Relaxed surfaces of SmPt2Ge2 (P4/nmm)

Miller indices refer to the conventional cell with roughly a = 4.4 Å, c = 9.8 Å. A slab's termination, or an adsorbate's site, needn't be the most stable one. Unless it was free, the lattice is the bulk crystal's, which may come from another functional.

A (112) slab with O added as an adsorbate (12 Ge, 1 O, 12 Pt and 6 Sm atoms), relaxed in RPBE with the first 18 atoms held:
31
Lattice="6.2182 0 0 0 11.8886 0 0 0 22.0733" pbc="T T F"
Ge 0 10.594 6.536
Ge 1.798 2.613 6.829
Ge 4.42 2.613 6.829
Pt 0 4.371 6.798
Sm 3.109 5.615 7.403
Pt 1.442 8.746 7.352
Pt 4.776 8.746 7.352
Sm 3.109 11.565 7.37
Ge 0 6.663 7.614
Pt 0 0.89 7.694
Pt 3.109 2.942 9.159
Ge 3.109 8.937 9.154
Sm 0 3.963 9.667
Ge 1.489 1.066 9.787
Ge 4.729 1.066 9.787
Pt 1.475 7.01 9.787
Pt 4.743 7.01 9.787
Sm 0 10.057 9.906
Ge 3.109 5.07 10.42
Pt 3.109 11.057 10.523
Pt 0 1.25 11.854
Ge 0 7.327 11.948
Pt 1.459 5.274 12.238
Pt 4.759 5.274 12.238
Sm 3.109 8.303 12.177
Sm 3.109 2.424 12.305
Ge 1.678 11.382 12.655
Ge 4.54 11.382 12.655
Pt 0 9.557 12.9
Ge 0 3.429 13.011
O 3.109 0.449 13.62

A (112) slab with O added as an adsorbate (12 Ge, 1 O, 12 Pt and 6 Sm atoms), relaxed in RPBE with the first 18 atoms held:
31
Lattice="6.2182 0 0 0 11.8886 0 0 0 22.0733" pbc="T T F"
Ge 0 10.594 6.536
Ge 1.798 2.613 6.829
Ge 4.42 2.613 6.829
Pt 0 4.371 6.798
Sm 3.109 5.615 7.403
Pt 1.442 8.746 7.352
Pt 4.776 8.746 7.352
Sm 3.109 11.565 7.37
Ge 0 6.663 7.614
Pt 0 0.89 7.694
Pt 3.109 2.942 9.159
Ge 3.109 8.937 9.154
Sm 0 3.963 9.667
Ge 1.489 1.066 9.787
Ge 4.729 1.066 9.787
Pt 1.475 7.01 9.787
Pt 4.743 7.01 9.787
Sm 0 10.057 9.906
Ge 3.192 5.083 10.384
Pt 3.099 11.082 10.419
Pt 6.204 1.18 11.876
Ge 6.165 7.414 11.954
Pt 4.936 5.201 12.157
Pt 1.564 5.489 12.17
Sm 3.07 8.416 12.175
Sm 3.007 2.493 12.297
Ge 4.415 11.346 12.728
Pt 0.072 9.678 12.787
Ge 1.84 11.44 12.828
Ge 6.009 3.249 13.227
O 1.582 3.794 13.504

A (112) slab with CO added as an adsorbate (1 C, 12 Ge, 1 O, 12 Pt and 6 Sm atoms), relaxed in RPBE with the first 18 atoms held:
32
Lattice="6.2182 0 0 0 11.8886 0 0 0 22.0733" pbc="T T F"
Ge 0 10.594 6.536
Ge 1.798 2.613 6.829
Ge 4.42 2.613 6.829
Pt 0 4.371 6.798
Sm 3.109 5.615 7.403
Pt 1.442 8.746 7.352
Pt 4.776 8.746 7.352
Sm 3.109 11.565 7.37
Ge 0 6.663 7.614
Pt 0 0.89 7.694
Pt 3.109 2.942 9.159
Ge 3.109 8.937 9.154
Sm 0 3.963 9.667
Ge 1.489 1.066 9.787
Ge 4.729 1.066 9.787
Pt 1.475 7.01 9.787
Pt 4.743 7.01 9.787
Sm 0 10.057 9.906
Pt 3.094 11.083 10.418
Ge 3.227 5.066 10.471
Pt 6.197 1.223 11.877
Ge 6.159 7.336 11.922
Pt 1.339 5.231 12.064
Sm 3.074 2.428 12.21
Sm 3.075 8.441 12.185
Pt 4.543 5.438 12.701
Ge 4.414 11.378 12.734
Pt 0.026 9.625 12.754
Ge 1.789 11.428 12.78
Ge 6.126 3.436 12.948
C 3.978 5.994 14.416
O 3.633 6.204 15.509

A (112) slab with CO added as an adsorbate (1 C, 12 Ge, 1 O, 12 Pt and 6 Sm atoms), relaxed in RPBE with the first 18 atoms held:
32
Lattice="6.2182 0 0 0 11.8886 0 0 0 22.0733" pbc="T T F"
Ge 0 10.594 6.536
Ge 1.798 2.613 6.829
Ge 4.42 2.613 6.829
Pt 0 4.371 6.798
Sm 3.109 5.615 7.403
Pt 1.442 8.746 7.352
Pt 4.776 8.746 7.352
Sm 3.109 11.565 7.37
Ge 0 6.663 7.614
Pt 0 0.89 7.694
Pt 3.109 2.942 9.159
Ge 3.109 8.937 9.154
Sm 0 3.963 9.667
Ge 1.489 1.066 9.787
Ge 4.729 1.066 9.787
Pt 1.475 7.01 9.787
Pt 4.743 7.01 9.787
Sm 0 10.057 9.906
Ge 3.109 5.093 10.378
Pt 3.109 11.094 10.403
Pt 0 1.276 11.866
Ge 0 7.464 11.934
Sm 3.109 2.472 12.211
Sm 3.109 8.532 12.243
Pt 1.462 5.4 12.32
Pt 4.756 5.4 12.32
Pt 0 9.74 12.775
Ge 1.815 11.477 12.76
Ge 4.403 11.477 12.76
Ge 0 3.481 12.992
C 3.109 5.997 13.397
O 3.109 6.667 14.414

A (112) slab (12 Ge, 12 Pt and 6 Sm atoms), relaxed in RPBE with the first 18 atoms held:
30
Lattice="6.2182 0 0 0 11.8886 0 0 0 22.0733" pbc="T T F"
Ge 0 10.594 6.536
Ge 1.798 2.613 6.829
Ge 4.42 2.613 6.829
Pt 0 4.371 6.798
Sm 3.109 5.615 7.403
Pt 1.442 8.746 7.352
Pt 4.776 8.746 7.352
Sm 3.109 11.565 7.37
Ge 0 6.663 7.614
Pt 0 0.89 7.694
Pt 3.109 2.942 9.159
Ge 3.109 8.937 9.154
Sm 0 3.963 9.667
Ge 1.489 1.066 9.787
Ge 4.729 1.066 9.787
Pt 1.475 7.01 9.787
Pt 4.743 7.01 9.787
Sm 0 10.057 9.906
Ge 3.109 5.079 10.424
Pt 3.11 11.076 10.421
Pt 0.001 1.239 11.878
Ge 0 7.357 11.961
Sm 3.11 2.452 12.209
Pt 1.441 5.275 12.225
Pt 4.778 5.276 12.224
Sm 3.11 8.402 12.171
Ge 1.796 11.403 12.748
Pt 6.215 9.645 12.78
Ge 4.418 11.405 12.752
Ge 0 3.422 13.034
